Relaxed structures: R3m GeTe(11-20) on I4/mcm TlInTe2(110)

5 cells of GeTe(11-20) on 3 of TlInTe2(110), with [1-100] along [001]; the film is strained by +4.0% and −2.9% in the plane and +0.7% along its normal. The learned potential PET-MAD placed the film on the substrate, for up to three pairs of terminations. DFT then relaxed up to 6 Å on each side of the interface, with the rest of the substrate held and the rest of the film rigid, and the same atoms of each slab alone.

The interface (55 Ge, 24 In, 103 Te and 24 Tl atoms), relaxed in r2SCAN+rVV10:
206
Lattice="3.7156 6.2025 0 -17.3886 6.2025 0 0 0 60.48" pbc="T T F"
Tl -11.284 4.548 6.823
Tl -4.249 4.548 6.823
Tl -14.603 10.751 6.823
Te -2.554 1.542 7.205
Te -12.908 7.744 7.205
Te -5.873 7.744 7.205
In -1.634 3.055 9.382
Te -9.633 5.723 9.415
Te -2.598 5.723 9.415
In -13.912 6.257 9.369
In -6.878 6.257 9.369
In 0.157 6.257 9.369
In -11.988 9.258 9.382
In -4.953 9.258 9.382
Te -12.952 11.925 9.415
Te -5.907 3.585 9.454
Te 1.128 3.585 9.454
Te -9.226 9.787 9.454
Te -2.593 1.544 11.564
Te -12.947 7.747 11.564
Te -5.912 7.747 11.564
Tl 0.929 1.551 12.451
Tl -11.283 4.652 12.451
Tl -4.248 4.652 12.451
Tl 2.787 4.652 12.451
Tl -9.425 7.753 12.451
Tl -2.39 7.753 12.451
Te -7.765 4.652 13.292
Te -0.731 4.652 13.292
Te -11.085 10.854 13.292
Te -0.721 0.432 15.469
Te -4.456 2.669 15.469
In -8.694 3.101 15.469
In -1.66 3.101 15.469
In -13.871 6.202 15.469
In -6.837 6.202 15.469
In 0.198 6.202 15.469
Te -11.075 6.635 15.469
Te -4.04 6.634 15.469
Te -14.81 8.872 15.469
Te -7.775 8.872 15.469
In -12.014 9.304 15.469
Te -7.765 4.652 17.645
Te -0.731 4.652 17.645
Te -11.085 10.854 17.645
Tl 0.929 1.551 18.486
Tl -11.283 4.652 18.486
Tl -4.248 4.652 18.486
Tl 2.787 4.652 18.486
Tl -9.425 7.753 18.486
Tl -2.39 7.753 18.486
Te -2.588 1.551 19.326
Te -12.942 7.753 19.326
Te -5.908 7.753 19.326
In -8.694 3.101 21.503
In -1.66 3.101 21.503
Te -5.898 3.533 21.503
Te 1.137 3.533 21.503
Te -9.633 5.771 21.503
Te -2.598 5.77 21.503
In -13.871 6.202 21.503
In -6.837 6.202 21.503
In 0.198 6.202 21.503
In -12.014 9.304 21.503
Te -9.217 9.736 21.503
Te -12.952 11.973 21.503
Te -2.588 1.551 23.68
Te -12.942 7.753 23.68
Te -5.908 7.753 23.68
Tl 0.929 1.551 24.521
Tl -11.283 4.652 24.521
Tl -4.248 4.652 24.521
Tl 2.787 4.652 24.521
Tl -9.425 7.753 24.521
Tl -2.39 7.753 24.521
Te -0.735 4.564 25.32
Te -7.777 4.715 25.305
Te -11.086 10.834 25.574
Te -4.468 2.682 27.412
In 0.112 6.208 27.441
Te -4.062 6.605 27.434
In -4.936 9.283 27.418
In -1.674 3.003 27.499
In -6.848 6.234 27.516
Te -14.789 8.851 27.578
Te -7.738 8.909 27.594
Te -0.806 0.333 27.661
Te -11.098 6.602 27.679
In -13.897 6.176 27.765
In -11.978 9.28 27.768
Te -7.634 4.58 29.633
Te -0.976 4.703 29.62
Te -11.172 10.894 29.958
Tl -2.452 7.797 30.081
Tl 2.233 4.357 30.234
Tl -10.933 4.613 30.252
Te -13.074 7.532 32.34
Te 0.14 1.36 32.416
Te -8.87 7.528 32.428
Te -4.71 7.475 32.499
Te -0.248 7.475 32.482
Ge -13.014 4.832 32.561
Ge -4.488 4.787 32.573
Ge -13.361 11.077 32.649
Ge -8.722 4.833 32.682
Ge -0.188 4.799 32.672
Ge -15.278 7.783 34.334
Ge -11.125 7.771 34.291
Ge -2.05 1.581 34.397
Te -2.311 4.455 34.447
Ge -6.99 7.827 34.435
Ge -2.683 7.754 34.381
Te -6.485 4.42 34.467
Te 2.008 4.446 34.546
Te -10.784 4.482 34.548
Te -11.236 10.658 34.514
Te 0.093 1.333 36.689
Ge -8.879 4.816 36.734
Te -13.107 7.545 36.696
Te -8.917 7.543 36.694
Te -4.651 7.526 36.661
Te -0.438 7.532 36.683
Ge -13.053 4.835 36.761
Ge -4.615 4.805 36.765
Ge -0.394 4.826 36.761
Ge -13.555 11.017 36.761
Ge -2.304 1.647 38.755
Te -10.774 4.449 38.753
Te -6.553 4.449 38.753
Te -2.332 4.449 38.753
Te 1.889 4.449 38.753
Ge -15.471 7.85 38.755
Ge -11.25 7.85 38.755
Ge -7.03 7.85 38.755
Ge -2.809 7.85 38.755
Te -11.279 10.652 38.753
Te 0.031 1.348 40.857
Ge -13.108 4.748 40.858
Ge -8.887 4.749 40.858
Ge -4.667 4.748 40.858
Ge -0.446 4.748 40.858
Te -13.137 7.55 40.857
Te -8.916 7.55 40.857
Te -4.695 7.55 40.857
Te -0.474 7.55 40.857
Ge -13.613 10.951 40.858
Ge -2.304 1.647 42.962
Te -10.774 4.449 42.96
Te -6.553 4.449 42.96
Te -2.332 4.449 42.96
Te 1.889 4.449 42.96
Ge -15.471 7.85 42.962
Ge -11.25 7.85 42.962
Ge -7.03 7.85 42.962
Ge -2.809 7.85 42.962
Te -11.279 10.652 42.96
Te 0.031 1.348 45.063
Ge -13.108 4.748 45.065
Ge -8.887 4.749 45.065
Ge -4.667 4.748 45.065
Ge -0.446 4.748 45.065
Te -13.137 7.55 45.063
Te -8.916 7.55 45.063
Te -4.695 7.55 45.063
Te -0.474 7.55 45.063
Ge -13.613 10.951 45.065
Ge -2.304 1.647 47.168
Te -10.774 4.449 47.167
Te -6.553 4.449 47.167
Te -2.332 4.449 47.167
Te 1.889 4.449 47.167
Ge -15.471 7.85 47.168
Ge -11.25 7.85 47.168
Ge -7.03 7.85 47.168
Ge -2.809 7.85 47.168
Te -11.279 10.652 47.167
Te 0.051 1.343 49.23
Ge -13.082 4.826 49.175
Ge -8.861 4.826 49.175
Ge -4.64 4.826 49.175
Ge -0.42 4.826 49.175
Te -13.117 7.546 49.23
Te -8.896 7.546 49.23
Te -4.675 7.546 49.23
Te -0.454 7.546 49.23
Ge -13.587 11.028 49.175
Te -10.716 4.426 51.513
Te -6.495 4.426 51.513
Te -2.274 4.426 51.513
Te 1.946 4.426 51.513
Te -11.221 10.629 51.513
Ge -2.123 1.545 51.668
Ge -15.291 7.748 51.668
Ge -11.07 7.748 51.668
Ge -6.85 7.748 51.668
Ge -2.629 7.748 51.668
Ge -12.89 4.786 53.348
Ge -8.669 4.786 53.348
Ge -4.448 4.786 53.348
Ge -0.227 4.786 53.348
Ge -13.395 10.988 53.348
Te 0.095 1.299 53.564
Te -13.073 7.501 53.564
Te -8.852 7.501 53.564
Te -4.631 7.501 53.564
Te -0.41 7.501 53.564

The strained slab of R3m GeTe(11-20) alone (55 Ge and 55 Te atoms), relaxed in r2SCAN+rVV10:
110
Lattice="3.7156 6.2025 0 -17.3886 6.2025 0 0 0 34.56" pbc="T T F"
Te 0.13 1.242 6.743
Te -13.04 7.443 6.744
Te -8.819 7.441 6.745
Te -4.596 7.444 6.745
Te -0.375 7.444 6.745
Ge -12.873 4.762 6.93
Ge -8.652 4.76 6.929
Ge -4.431 4.762 6.932
Ge -0.209 4.762 6.931
Ge -13.377 10.965 6.929
Ge -2.106 1.505 8.626
Ge -15.275 7.708 8.625
Ge -11.056 7.708 8.625
Ge -6.833 7.707 8.625
Ge -2.612 7.706 8.626
Te -10.694 4.389 8.766
Te -6.475 4.388 8.766
Te -2.253 4.388 8.767
Te 1.969 4.389 8.766
Te -11.2 10.591 8.766
Te 0.072 1.282 11.009
Te -13.095 7.485 11.009
Te -8.874 7.484 11.008
Te -4.654 7.483 11.009
Te -0.433 7.483 11.009
Ge -13.054 4.788 11.094
Ge -8.833 4.788 11.094
Ge -4.612 4.786 11.093
Ge -0.391 4.787 11.094
Ge -13.559 10.991 11.094
Ge -2.294 1.599 13.078
Te -10.764 4.401 13.076
Te -6.544 4.401 13.076
Te -2.323 4.401 13.076
Te 1.898 4.401 13.076
Ge -15.462 7.802 13.078
Ge -11.241 7.802 13.078
Ge -7.021 7.802 13.078
Ge -2.8 7.802 13.078
Te -11.27 10.604 13.076
Te 0.04 1.3 15.18
Ge -13.099 4.7 15.181
Ge -8.878 4.7 15.181
Ge -4.657 4.7 15.181
Ge -0.437 4.7 15.181
Te -13.128 7.502 15.18
Te -8.907 7.502 15.18
Te -4.686 7.502 15.18
Te -0.465 7.502 15.18
Ge -13.604 10.903 15.181
Ge -2.294 1.599 17.285
Te -10.764 4.401 17.283
Te -6.544 4.401 17.283
Te -2.323 4.401 17.283
Te 1.898 4.401 17.283
Ge -15.462 7.802 17.285
Ge -11.241 7.802 17.285
Ge -7.021 7.802 17.285
Ge -2.8 7.802 17.285
Te -11.27 10.604 17.283
Te 0.04 1.3 19.387
Ge -13.099 4.7 19.388
Ge -8.878 4.7 19.388
Ge -4.657 4.7 19.388
Ge -0.437 4.7 19.388
Te -13.128 7.502 19.387
Te -8.907 7.502 19.387
Te -4.686 7.502 19.387
Te -0.465 7.502 19.387
Ge -13.604 10.903 19.388
Ge -2.294 1.599 21.491
Te -10.764 4.401 21.49
Te -6.544 4.401 21.49
Te -2.323 4.401 21.49
Te 1.898 4.401 21.49
Ge -15.462 7.802 21.491
Ge -11.241 7.802 21.491
Ge -7.021 7.802 21.491
Ge -2.8 7.802 21.491
Te -11.27 10.604 21.49
Ge -13.073 4.778 23.498
Ge -8.852 4.778 23.498
Ge -4.631 4.778 23.498
Ge -0.411 4.778 23.498
Ge -13.578 10.98 23.498
Te 0.06 1.295 23.553
Te -13.107 7.498 23.553
Te -8.887 7.498 23.553
Te -4.666 7.498 23.553
Te -0.445 7.498 23.553
Te -10.707 4.378 25.837
Te -6.486 4.378 25.837
Te -2.265 4.378 25.837
Te 1.956 4.378 25.837
Te -11.212 10.58 25.837
Ge -2.114 1.497 25.991
Ge -15.282 7.7 25.991
Ge -11.061 7.7 25.991
Ge -6.84 7.7 25.991
Ge -2.62 7.7 25.991
Ge -12.881 4.738 27.671
Ge -8.66 4.738 27.671
Ge -4.439 4.738 27.671
Ge -0.218 4.738 27.671
Ge -13.386 10.94 27.671
Te 0.104 1.251 27.887
Te -13.063 7.453 27.887
Te -8.843 7.453 27.887
Te -4.622 7.453 27.887
Te -0.401 7.453 27.887
